Relaxed surfaces of Y4Si3 (I-43d)

Miller indices refer to the conventional cell with roughly a = 8.8 Å. A slab's termination, or an adsorbate's site, needn't be the most stable one. Unless it was free, the lattice is the bulk crystal's, which may come from another functional.

A (100) slab (18 Si and 24 Y atoms), relaxed in r2SCAN with the first 16 atoms held:
42
Lattice="8.7946 0 0 0 8.7946 0 0 0 28.4919" pbc="T T F"
Y 4.976 4.976 12.047
Y 3.819 8.216 12.047
Si 4.397 2.199 12.568
Y 7.174 1.62 13.089
Y 1.62 2.777 13.089
Si 1.099 0 13.668
Si 7.695 4.397 13.668
Y 1.62 6.018 14.246
Y 7.174 7.174 14.246
Si 4.397 6.596 14.767
Y 3.819 0.578 15.288
Y 4.976 3.819 15.288
Si 6.596 1.099 15.866
Si 2.199 3.298 15.866
Y 0.578 0.578 16.445
Y 8.216 3.819 16.445
Y 7.759 3.836 7.924
Si 8.732 6.345 8.308
Y 2.699 6.125 8.794
Y 6.039 7.056 8.817
Si 5.15 4.319 9.039
Si 3.549 8.789 9.198
Y 2.739 2.735 9.902
Y 5.866 1.616 10.04
Si 8.673 2.334 10.253
Y 0.547 8.373 10.614
Y 8.303 5.097 10.991
Si 2.247 5.504 11.494
Si 6.642 7.718 11.473
Si 8.792 6.593 16.873
Y 2.706 6.022 17.383
Y 6.085 7.168 17.382
Si 5.32 4.404 18.254
Si 3.471 8.784 18.253
Y 6.101 1.495 18.747
Y 2.69 2.901 18.743
Si 8.791 2.197 18.942
Y 7.944 4.995 19.616
Y 0.845 8.193 19.615
Si 1.874 5.479 20.11
Si 6.917 7.708 20.112
Y 4.396 6.594 20.225

A (100) slab (18 Si and 24 Y atoms), relaxed in r2SCAN with the first 17 atoms held:
42
Lattice="8.7946 0 0 0 8.7946 0 0 0 27.971" pbc="T T F"
Y 0.578 0.578 11.526
Y 8.216 3.819 11.526
Si 0 6.596 12.047
Y 2.777 6.018 12.568
Y 6.018 7.174 12.568
Si 3.298 0 13.147
Si 5.497 4.397 13.147
Y 6.018 1.62 13.725
Y 2.777 2.777 13.725
Si 0 2.199 14.246
Y 8.216 4.976 14.767
Y 0.578 8.216 14.767
Si 2.199 5.497 15.345
Si 6.596 7.695 15.345
Y 4.976 4.976 15.924
Y 3.819 8.216 15.924
Si 4.397 2.199 16.445
Si 4.397 2.199 7.875
Y 7.127 1.79 8.286
Y 1.667 2.607 8.286
Si 8.085 4.414 8.705
Si 0.71 8.778 8.705
Y 1.648 6.084 9.374
Y 7.146 7.108 9.374
Si 4.397 6.596 10.087
Y 3.828 0.554 10.223
Y 4.967 3.844 10.223
Si 6.579 1.078 10.991
Si 2.216 3.319 10.991
Y 7.181 1.664 16.949
Y 1.613 2.733 16.949
Si 7.737 4.468 17.564
Si 1.058 8.724 17.564
Y 1.684 5.993 18.139
Y 7.111 7.199 18.139
Si 4.397 6.596 18.522
Y 3.915 0.582 19.077
Y 4.879 3.816 19.077
Si 6.633 1.477 19.818
Si 2.162 2.92 19.818
Y 0.459 0.577 20.169
Y 8.336 3.82 20.169

A (211) slab (18 Si and 24 Y atoms), relaxed in r2SCAN with the first 18 atoms held:
42
Lattice="7.6164 0 0 0 12.4375 0 0 0 25.6928" pbc="T T F"
Y 3.474 0 10.862
Y 7.282 6.219 10.862
Y 4.744 8.51 11.24
Y 0.935 10.146 11.24
Y 2.271 3.109 11.713
Y 6.079 3.109 11.713
Si 0.635 0.777 12.161
Si 4.443 5.441 12.161
Y 2.205 7.037 13.036
Y 6.013 11.619 13.036
Si 6.982 8.551 13.059
Si 3.173 10.105 13.059
Si 4.443 1.555 13.508
Si 0.635 4.664 13.508
Y 2.205 0 14.452
Y 6.013 6.219 14.452
Y 7.282 2.291 14.831
Y 3.474 3.927 14.831
Y 2.34 1.912 7.886
Y 6.148 4.307 7.886
Y 7.445 9.197 8.279
Y 3.637 9.459 8.279
Si 5.512 7.067 8.45
Si 1.704 11.589 8.45
Si 4.518 2.502 9.386
Si 0.71 3.716 9.386
Y 7.143 0.731 9.495
Y 3.334 5.487 9.495
Si 1.864 7.856 9.873
Si 5.672 10.8 9.873
Y 1.048 9.285 15.554
Y 4.857 9.371 15.554
Si 3.098 6.87 15.721
Si 6.907 11.787 15.721
Si 1.974 2.381 16.619
Si 5.782 3.837 16.619
Y 4.582 0.981 16.661
Y 0.774 5.238 16.661
Si 6.853 7.626 16.973
Si 3.045 11.03 16.973
Y 0.953 0.103 17.791
Y 4.761 6.116 17.791

A (310) slab (24 Si and 32 Y atoms), relaxed in r2SCAN with the first 24 atoms held:
56
Lattice="8.7946 0 0 -4.3973 13.9055 0 0 0 25.7109" pbc="T T F"
Si 3.298 9.039 10.761
Y 7.174 4.903 11.09
Si 2.199 1.738 11.803
Si 4.397 5.215 11.803
Y 0.578 10.393 11.822
Y 8.216 1.025 12.115
Y 6.018 7.977 12.115
Y 1.62 4.537 12.187
Y 3.819 11.49 12.187
Si 1.099 13.21 12.151
Y 4.976 2.122 12.481
Si 0 7.3 12.499
Si -2.199 10.777 12.499
Y 2.777 7.612 13.212
Si -1.099 3.476 13.542
Y -1.62 13.247 13.871
Y 4.976 4.831 14.603
Si 2.199 10.081 14.585
Si 4.397 13.558 14.585
Y 1.62 2.415 14.896
Si 5.497 7.648 14.932
Y -0.578 9.368 14.896
Y -0.578 5.928 14.969
Y 1.62 12.881 14.969
Y -1.185 4.774 7.882
Si 3.393 0.816 8.235
Y 2.71 10.544 8.518
Y 0.8 1.779 9.021
Si 6.544 7.112 9.021
Si 0.031 10.827 9.032
Si 1.343 4.895 9.125
Y 1.556 13.696 9.296
Y 3.899 3.187 9.468
Y 3.817 6.625 9.476
Y -2.711 10.04 9.5
Si 4.344 12.695 9.496
Si 6.806 2.549 9.551
Y 0.458 7.712 9.675
Y -1.606 13.133 10.416
Si 4.433 1.754 15.241
Y 4.951 10.48 15.269
Si 2.219 5.195 15.41
Y 7.142 2.069 16.304
Si -1.232 11.729 16.379
Y 2.951 7.766 16.61
Si 6.431 4.781 17.288
Si 0.23 7.83 17.323
Y 3.758 3.649 17.448
Y -4.011 13.044 17.473
Y 3.772 0.249 17.559
Y 6.267 7.744 17.666
Y 1.407 10.713 17.661
Si 1.328 2.063 17.796
Si 2.06 13.531 17.84
Y 0.401 4.895 17.931
Si 4.189 9.941 17.961

A (321) slab (30 Si and 40 Y atoms), relaxed in r2SCAN with the first 28 atoms held:
70
Lattice="7.6164 0 0 -2.5388 18.9985 0 0 0 28.289" pbc="T T F"
Y 4.744 6.071 12.042
Y 3.474 15.57 12.042
Si 4.443 2.884 12.366
Y 0.935 7.678 12.351
Y 3.474 9.999 12.412
Si 1.904 17.811 12.954
Si 0.635 1.866 13.542
Y 2.205 4.285 13.526
Y -0.334 16.106 13.588
Si -0.635 5.767 13.835
Si 0.635 10.517 13.835
Y -1.537 12.892 13.835
Y 2.271 12.892 13.835
Si 3.173 7.294 14.129
Y 6.013 8.785 14.392
Y 4.744 18.284 14.392
Y 3.474 0.893 14.701
Si 4.443 15.097 14.717
Y 6.013 3.214 14.763
Si 4.443 11.026 15.304
Y 2.205 9.321 15.938
Si 0.635 14.079 15.892
Y 2.205 16.498 15.877
Si 3.173 3.732 16.186
Y 1.002 6.107 16.186
Y 4.81 6.107 16.186
Si -0.635 17.981 16.186
Si 5.712 0.509 16.48
Y 6.13 2.553 8.018
Y 4.537 17.958 8.867
Si 5.478 5.199 9.048
Si 3.35 15.373 8.96
Si 4.466 0.497 9.1
Y -0.173 7.328 9.273
Y 3.63 7.589 9.328
Si 0.617 1.732 9.471
Y 3.288 3.379 9.741
Y 2.411 12.781 9.743
Si 1.722 9.647 9.874
Y -1.736 14.493 10.043
Y 1.101 16.813 10.069
Si 1.893 5.693 10.596
Y -0.333 3.942 11.181
Si 5.703 8.576 11.17
Y -0.426 10.994 11.203
Si -1.808 17.189 11.331
Y 2.273 0.629 11.479
Y 6.081 0.715 11.505
Si 4.489 12.576 11.557
Si 0.638 14.035 11.623
Y 0.916 1.954 16.718
Y -0.323 11.454 16.692
Si -0.742 8.432 17.041
Y 3.502 13.12 17.046
Y -1.589 15.404 17.067
Si 6.945 4.276 17.56
Y 4.776 2.55 18.176
Si 2.968 7.215 18.218
Y 4.575 9.809 18.246
Si 1.992 11.2 18.485
Si 3.12 15.897 18.529
Y 1.025 18.139 18.577
Y 5.044 18.213 18.637
Si 5.796 12.61 18.781
Y 1.877 4.437 18.878
Y 0.782 13.998 19.047
Y 0.92 8.76 19.204
Si 2.251 1.584 19.251
Si -0.75 16.311 19.807
Y 4.798 14.646 20.332

A (111) slab (30 Si and 40 Y atoms), relaxed in r2SCAN with the first 28 atoms held:
70
Lattice="12.4375 0 0 6.2187 10.7711 0 0 0 29.3298" pbc="T T F"
Si 10.105 0.449 12.427
Si 1.555 1.795 12.427
Si 6.996 8.527 12.427
Y 14.729 4.913 12.728
Y 9.328 6.33 12.728
Y 13.255 10.299 12.728
Y 6.219 3.59 12.794
Si 11.66 4.937 13.696
Si 14.769 7.63 13.696
Si 10.883 8.976 13.696
Y 3.927 1.323 13.997
Y 9.328 2.74 13.997
Y 5.401 6.708 13.997
Y 0 0 14.063
Si 6.996 1.346 14.966
Si 3.887 4.039 14.966
Si 7.773 5.386 14.966
Y 13.255 3.118 15.266
Y 12.437 7.181 15.333
Y 8.51 8.504 15.266
Y 15.547 9.921 15.266
Si 2.332 0.449 16.235
Si 10.883 1.795 16.235
Si 5.441 8.527 16.235
Y 10.146 4.913 16.536
Y 15.547 6.33 16.536
Y 11.619 10.299 16.536
Y 6.219 3.59 16.602
Y 13.199 2.659 7.901
Y 8.141 8.782 7.901
Y 15.973 10.101 7.901
Si 2.538 0.559 8.641
Si 10.685 1.919 8.641
Si 5.433 8.294 8.641
Y 10.307 4.891 9.026
Y 15.486 6.48 9.026
Y 11.52 10.171 9.026
Si 13.284 4.814 9.746
Si 9.965 7.631 9.746
Si 14.064 9.097 9.746
Y 0 0 10.317
Y 8.394 1.445 10.31
Y 3.273 2.779 10.31
Y 6.989 6.547 10.31
Si 5.472 1.257 11.165
Si 8.613 4.11 11.165
Si 4.571 5.404 11.165
Y 12.437 7.181 11.396
Y 11.637 3.123 11.503
Y 16.352 8.517 11.503
Y 9.323 9.903 11.503
Si 13.058 4.9 17.479
Si 10.152 7.784 17.479
Si 14.102 8.859 17.479
Y 0 0 17.802
Y 8.381 1.143 17.981
Y 3.018 2.941 17.981
Y 7.257 6.687 17.981
Si 5.418 1.355 18.703
Si 8.555 4.014 18.703
Si 4.683 5.402 18.703
Y 12.437 7.181 18.882
Y 11.4 2.956 19.134
Y 16.615 8.395 19.134
Y 9.297 10.192 19.134
Si 10.254 0.389 19.937
Si 1.429 1.697 19.937
Si 6.974 8.686 19.937
Y 6.219 3.59 20.126
Y 0 0 21.492

A (332) slab (36 Si and 48 Y atoms), relaxed in r2SCAN with the first 32 atoms held:
84
Lattice="12.4375 0 0 0 14.5842 0 0 0 27.7833" pbc="T T F"
Y 9.328 1.535 12.091
Y 3.109 8.827 12.091
Y 2.291 0.14 12.338
Y 10.146 7.432 12.338
Si 10.883 4.309 12.584
Y 6.219 6.141 12.633
Si 1.555 11.601 12.584
Y 6.219 13.433 12.633
Si 2.332 2.983 12.819
Si 10.105 10.275 12.819
Si 11.66 0.331 13.287
Y 5.401 2.128 13.275
Si 0.777 7.624 13.287
Y 7.037 9.421 13.275
Y 3.109 5.512 13.966
Y 9.328 12.805 13.966
Y 8.51 4.117 14.213
Y 3.927 11.409 14.213
Si 7.773 0.994 14.459
Y 0 2.826 14.508
Si 4.664 8.286 14.459
Y 0 10.118 14.508
Si 8.551 6.961 14.694
Si 3.887 14.253 14.694
Si 5.441 4.309 15.162
Y 11.619 6.106 15.15
Si 6.996 11.601 15.162
Y 0.818 13.398 15.15
Y 3.109 2.198 15.841
Y 9.328 9.49 15.841
Y 10.146 0.803 16.088
Y 2.291 8.095 16.088
Y 11.689 4.316 7.975
Y 0.748 11.608 7.975
Y 2.759 1.05 8.513
Y 9.678 8.342 8.513
Y 2.087 6.8 8.746
Y 10.35 14.092 8.746
Si 1.778 3.741 8.813
Si 10.659 11.033 8.813
Si 9.917 2.327 9.029
Si 2.521 9.619 9.029
Si 11.653 6.743 9.498
Si 0.784 14.035 9.498
Y 7.13 1.361 9.648
Y 5.307 8.653 9.648
Y 9.195 4.846 10.301
Y 3.243 12.138 10.301
Si 4.587 0.467 10.569
Y 4.049 3.59 10.558
Si 7.851 7.759 10.569
Y 8.388 10.882 10.558
Y 12.419 2.116 10.755
Y 0.019 9.408 10.755
Si 3.875 6.383 10.911
Si 8.562 13.675 10.911
Si 6.961 3.585 11.427
Si 5.477 10.877 11.427
Y 0.836 5.382 11.484
Y 11.602 12.674 11.484
Si 1.657 4.89 16.318
Si 10.78 12.182 16.318
Y 6.22 6.869 16.351
Y 6.218 14.161 16.351
Si 10.155 3.799 16.533
Si 2.283 11.092 16.533
Si 0.695 0.961 16.925
Si 11.743 8.253 16.925
Y 7.221 2.862 17.216
Y 5.217 10.154 17.216
Y 9.32 6.458 17.752
Y 3.117 13.75 17.752
Y 0.046 3.396 17.99
Y 4.146 4.778 18.018
Y 12.392 10.688 17.99
Y 8.291 12.07 18.018
Si 4.598 1.739 18.161
Si 7.839 9.031 18.161
Si 8.419 0.345 18.28
Si 4.018 7.638 18.28
Si 6.967 5.204 18.791
Si 5.471 12.496 18.791
Y 6.22 0.306 19.867
Y 6.218 7.598 19.867

A (411) slab (30 Si and 40 Y atoms), relaxed in r2SCAN with the first 28 atoms held:
70
Lattice="12.4375 0 0 -6.2187 13.1919 0 0 0 25.9915" pbc="T T F"
Si -3.887 11.726 11.046
Y 6.219 3.51 11.086
Y 3.109 4.899 11.577
Si 5.441 6.596 11.564
Y 10.146 2.391 11.796
Y 7.037 8.987 11.796
Si 4.664 10.627 11.823
Si -2.332 8.062 12.082
Y 6.219 13.037 12.123
Y 3.109 1.235 12.614
Si 0.777 2.932 12.6
Y -0.818 5.323 12.832
Y 2.291 11.919 12.832
Si 1.555 6.962 12.859
Si 8.551 4.397 13.119
Y 0 9.373 13.159
Si -0.777 12.459 13.637
Y -3.109 10.762 13.65
Y 7.037 1.659 13.869
Si 4.664 3.298 13.896
Y 3.927 8.255 13.869
Si 10.105 0.733 14.155
Y 6.219 5.709 14.196
Y -3.109 7.098 14.687
Si 6.996 8.795 14.673
Y 2.291 4.59 14.905
Y 5.401 11.186 14.905
Si -4.664 12.825 14.932
Y 4.214 3.826 7.906
Si 6.918 4.424 8.453
Y 9.222 2.754 8.646
Y 5.505 6.829 8.752
Y 2.159 0.207 8.891
Si 2.558 5.919 8.918
Si 7.71 8.576 8.86
Si 11.685 0.643 9.218
Y 6.153 10.846 9.202
Y 3.036 12.142 9.601
Y 0.768 3.213 9.714
Y -2.365 9.702 9.835
Si -1.549 4.705 9.86
Si 3.765 2.153 10.003
Y 0.093 7.059 10.075
Si 0.688 10.187 10.263
Y 8.559 6.111 10.592
Y 3.084 8.519 10.56
Si 7.846 1.07 10.765
Y -0.747 12.705 10.805
Y -0.001 2.039 15.209
Si 2.287 10.319 15.261
Si -0.681 5.128 15.649
Si -1.545 9.226 15.711
Y 0.763 7.565 15.817
Y 3.983 0.919 15.862
Y 9.294 3.423 15.951
Y -0.117 11.606 16.342
Si 3.67 6.709 16.432
Si 6.92 1.317 16.721
Si 7.619 5.527 16.793
Y 3.235 13.061 16.818
Y -3.924 10.425 16.877
Y 5.311 3.903 16.995
Si 2.379 2.795 17.191
Y 6.176 7.822 17.179
Y 3.276 9.326 17.629
Si 5.615 10.773 17.786
Si 11.081 1.893 17.856
Y 0.984 0.237 17.977
Si -2.426 12.366 18.047
Y 0.167 4.134 18.1

A (100) slab (72 Si and 96 Y atoms), relaxed in r2SCAN:
168
Lattice="17.5892 0 0 -8.7946 17.5892 0 0 0 28.4919" pbc="T T F"
Y 5.313 6.316 7.716
Y 14.107 6.316 7.716
Si -0.278 16.342 7.791
Si 8.517 16.342 7.791
Y 7.697 1.397 8.239
Y 16.492 1.397 8.239
Y -1.123 10.428 8.423
Y 7.672 10.428 8.423
Y -2.878 15.738 8.374
Y 5.916 15.738 8.374
Si 6.411 3.955 8.69
Si 15.206 3.955 8.69
Si -2.174 12.995 8.9
Si 6.62 12.995 8.9
Si -1.471 7.653 8.951
Si 7.323 7.653 8.951
Y 0.552 13.827 9.153
Y 9.347 13.827 9.153
Y 0.262 5 9.251
Y 9.057 5 9.251
Y 3.67 3.804 9.432
Y 12.465 3.804 9.432
Y -4.893 12.705 9.433
Y 3.902 12.705 9.433
Si 1.496 10.978 9.538
Si 10.291 10.978 9.538
Si 3.226 6.599 9.618
Si 12.02 6.599 9.618
Si 1.226 2.24 9.712
Si 10.02 2.24 9.712
Si -5.518 15.428 9.725
Si 3.277 15.428 9.725
Y 4.063 9.345 10.311
Y 12.858 9.345 10.311
Y -8.14 16.957 10.366
Y 0.655 16.957 10.366
Y 0.867 8.228 10.521
Y 9.661 8.228 10.521
Y 3.827 0.56 10.554
Y 12.621 0.56 10.554
Si -2.186 17.536 10.807
Si 6.609 17.536 10.807
Si -1.918 8.921 10.978
Si 6.877 8.921 10.978
Y -2.669 6.087 11.226
Y 6.126 6.087 11.226
Y 7.122 2.709 11.396
Y 15.917 2.709 11.396
Y -1.579 11.673 11.518
Y 7.216 11.673 11.518
Y -2.693 14.807 11.579
Y 6.102 14.807 11.579
Si 0.048 5.459 12.022
Si 8.843 5.459 12.022
Si 0.093 14.262 12.009
Si 8.888 14.262 12.009
Si 4.399 3.288 12.053
Si 13.194 3.288 12.053
Si -4.336 12.092 12.116
Si 4.458 12.092 12.116
Y 1.689 11.52 12.524
Y 10.484 11.52 12.524
Y 1.606 2.778 12.591
Y 10.401 2.778 12.591
Y 2.892 5.985 12.571
Y 11.687 5.985 12.571
Y -5.944 14.798 12.596
Y 2.85 14.798 12.596
Si 2.298 8.773 13.073
Si 11.092 8.773 13.073
Si -6.521 17.587 13.125
Si 2.274 17.587 13.125
Y -3.735 9.355 13.571
Y 5.059 9.355 13.571
Y -0.502 17.005 13.625
Y 8.293 17.005 13.625
Y 5.054 0.561 13.664
Y 13.849 0.561 13.664
Y -0.479 8.21 13.653
Y 8.315 8.21 13.653
Si -3.213 6.574 14.104
Si 5.581 6.574 14.104
Si -1.073 2.189 14.216
Si 7.721 2.189 14.216
Si -1.001 10.984 14.216
Si 7.793 10.984 14.216
Si -3.213 15.393 14.327
Si 5.581 15.393 14.327
Y 5.054 3.816 14.767
Y 13.849 3.816 14.767
Y -0.502 4.962 14.807
Y 8.293 4.962 14.807
Y -0.479 13.757 14.778
Y 8.315 13.757 14.778
Y -3.735 12.612 14.861
Y 5.059 12.612 14.861
Si 2.274 4.38 15.307
Si 11.068 4.38 15.307
Si -6.497 13.194 15.358
Si 2.298 13.194 15.358
Y 1.606 1.6 15.841
Y 10.401 1.6 15.841
Y 2.85 7.17 15.836
Y 11.645 7.17 15.836
Y 1.689 10.447 15.907
Y 10.484 10.447 15.907
Y -5.902 15.982 15.86
Y 2.892 15.982 15.86
Si -4.336 9.875 16.316
Si 4.458 9.875 16.316
Si 4.399 1.09 16.378
Si 13.194 1.09 16.378
Si 0.093 7.706 16.422
Si 8.888 7.706 16.422
Si 0.048 16.508 16.41
Si 8.843 16.508 16.41
Y -2.693 7.16 16.853
Y 6.102 7.16 16.853
Y -1.579 10.294 16.914
Y 7.216 10.294 16.914
Y 7.122 1.669 17.036
Y 15.917 1.669 17.036
Y -2.669 15.88 17.205
Y 6.126 15.88 17.205
Si -1.918 13.046 17.454
Si 6.877 13.046 17.454
Si -2.186 4.431 17.624
Si 6.609 4.431 17.624
Y 3.827 3.818 17.877
Y 12.621 3.818 17.877
Y 0.867 13.739 17.911
Y 9.661 13.739 17.911
Y 0.655 5.01 18.065
Y 9.449 5.01 18.065
Y -4.732 12.622 18.121
Y 4.063 12.622 18.121
Si 1.226 2.138 18.72
Si 10.02 2.138 18.72
Si 3.277 6.539 18.706
Si 12.071 6.539 18.706
Si -5.569 15.368 18.813
Si 3.226 15.368 18.813
Si 1.496 10.989 18.893
Si 10.291 10.989 18.893
Y 3.67 0.574 18.999
Y 12.465 0.574 18.999
Y 3.902 9.262 18.999
Y 12.696 9.262 18.999
Y 0.262 16.967 19.18
Y 9.057 16.967 19.18
Y 0.552 8.14 19.279
Y 9.347 8.14 19.279
Si -2.174 8.972 19.532
Si 6.62 8.972 19.532
Si -1.471 14.314 19.48
Si 7.323 14.314 19.48
Si 6.411 0.423 19.742
Si 15.206 0.423 19.742
Y -1.123 11.539 20.009
Y 7.672 11.539 20.009
Y -2.878 6.229 20.058
Y 5.916 6.229 20.058
Y -1.097 2.981 20.193
Y 7.697 2.981 20.193
Si -0.278 5.625 20.641
Si 8.517 5.625 20.641
Y -3.482 15.651 20.716
Y 5.313 15.651 20.716
